Relaxed structures from a DFT study of the gas-phase ligand exchange Rh(CH2CHCH2)3 + BH3 → RhH(CH2CHCH2)2 + BH2CH2CHCH2

They can include metastable forms and fragments. Learned potentials proposed many of the starting structures.

The products' complex (1 B, 9 C, 18 H and 1 Rh atoms, singlet), relaxed in ωB97X-D3(BJ):
29
pbc="F F F"
Rh -0.832 0.464 0.104
C -1.041 2.117 1.524
H -0.403 2.889 1.087
H -0.881 1.911 2.585
C -2.281 1.798 0.946
H -3.041 1.298 1.553
C -2.405 1.789 -0.474
H -3.334 1.405 -0.907
H -1.911 2.565 -1.066
C -0.644 -1.224 -1.292
H -0.526 -1.009 -2.357
H 0.143 -1.827 -0.833
C -1.926 -1.18 -0.722
H -2.78 -0.877 -1.335
C -2.043 -1.184 0.7
H -1.383 -1.823 1.293
H -3.033 -1.017 1.136
C 2.442 -0.021 -0.783
H 3.156 0.726 -1.174
H 1.991 -0.521 -1.655
C 3.189 -1.026 0.045
H 3.767 -0.617 0.886
C 3.163 -2.352 -0.123
H 3.706 -3.028 0.546
H 2.605 -2.811 -0.948
B 1.367 0.753 0.129
H 0.465 1.407 -0.633
H 1.836 1.534 0.923
H 0.633 -0.139 0.844

An intermediate (1 B, 9 C, 18 H and 1 Rh atoms, singlet), relaxed in ωB97X-D3(BJ):
29
pbc="F F F"
Rh 0.179 0.031 -0.338
C 0.692 1.188 1.579
H 1.433 0.595 2.12
H 1.02 2.171 1.234
C -0.645 0.884 1.686
H -1.382 1.622 1.35
C -1.195 -0.352 2.316
H -1.98 -0.105 3.047
H -0.392 -0.895 2.839
C 0.618 -1.4 -1.856
H -0.122 -2.198 -1.756
H 0.781 -1.05 -2.88
C 1.715 -1.346 -0.944
H 2.647 -0.854 -1.238
C 1.469 -1.607 0.412
H 2.25 -1.38 1.141
H 0.728 -2.35 0.715
C -1.189 1.092 -1.682
H -2.205 1.264 -1.318
H -1.106 0.54 -2.621
C -0.159 1.941 -1.247
H -0.398 2.718 -0.513
C 1.205 1.577 -1.445
H 1.499 1.119 -2.394
H 1.978 2.191 -0.975
B -1.797 -1.173 1.05
H -1.73 -2.387 1.128
H -1.054 -1.093 -0.056
H -2.859 -0.742 0.647
